Computed properties of Cs2KRbTe2Se4 (Cm)

Cs2KRbTe2Se4 was modelled from CsRbTe3 (Cmc21; itself a constructed crystal) by replacing 50% of the Rb by K in an ordered pattern, then replacing 66.7% of the Te by Se in an ordered pattern.

Method
VASP relaxed the cell in HSE06, with PBE PAW potentials (K_sv, Se, Rb_sv, Te_GW, Cs_sv), a 450 eV cutoff, Gaussian smearing of 0.02 eV, 25% exact exchange screened at 0.2 1/Å, and energies, forces and stresses corrected to twice the k-points along each axis by r2SCAN's change. A copy was also relaxed with r2SCAN (VASP) and the machine-learned potential PET-OMAD-S.

Computing times, on virtual CPUs of a shared AMD EPYC server
Method | k-points | One run
HSE06 (VASP) | 3×3×2 | 6.5 min on 8 CPUs
r2SCAN (VASP) | 4×4×3 | 4.3 min on 2 CPUs
SCAN (VASP) | 4×4×3 | 10 min on 1 CPU
r2SCANh (VASP) | 2×2×2 | 5.7 min on 2 CPUs
PET-OMAD-S | n/a | under 1 s on 1 CPU
One run is the wall time to compute the 10-atom cell from scratch, at fixed geometry with those k-points, plus any analysis of its bands, orbitals and charges, which differs between methods. Semilocal runs correct the energies, forces and stresses of HSE06 (VASP) for a coarse k-mesh, and a single run's time leaves them out.

Spin-orbit coupling is left out of the properties listed below, though the crystal holds Te. The HSE06 k-mesh is coarse, which can put its gap about 0.05 eV off.

Structure
data_Cs2KRbTe2Se4
_symmetry_space_group_name_H-M 'Cm'
_symmetry_Int_Tables_number 8
_cell_length_a 11.235
_cell_length_b 8.192
_cell_length_c 8.254
_cell_angle_alpha 90
_cell_angle_beta 90.17
_cell_angle_gamma 90
loop_
_atom_site_label
_atom_site_fract_x
_atom_site_fract_y
_atom_site_fract_z
K1 0.6053 0 0.7124
Rb1 0.3967 0 0.215
Te1 0.7141 0 0.1621
Te2 0.2874 0 0.66
Se1 0.166 0.2651 0.3528
Se2 0.3318 0.238 0.849
Cs1 0.9289 0 0.5121
Cs2 0.0721 0 0.0112

Properties
Method | Band gap (eV) | Formation energy (eV/atom) | Volume per atom (Å³) | Bulk modulus (GPa)
HSE06 | 1.73 | −0.926 | 37.99 | n/a
r2SCAN | 1.18 | −1.000 | 37.45 | n/a
PET-OMAD-S | n/a | −0.836 | 34.39 | 18

Stability
At 0 K, PET-OMAD-S finds no imaginary vibration in a supercell of 80 atoms. Its HSE06 energy of mixing from Cs2KRbTe6 and Cs2KRbSe6 in the Cm structure is −47 meV/atom.